Relaxed structures from a DFT study of IrO2 (P42/mnm)

They can include metastable forms and reference structures, such as a clean host or a free molecule. Learned potentials proposed many of the starting structures, and made any amorphous part.

A crystal (IrO2), relaxed in rev-vdW-DF2:
{"group": "P4_2/mnm", "cell": {"a": 4.502, "c": 3.179}, "sites": [["Ir", "2a", 0, 0, 0], ["O", "4f", 0.1913, 0.8087, 0.5]]}
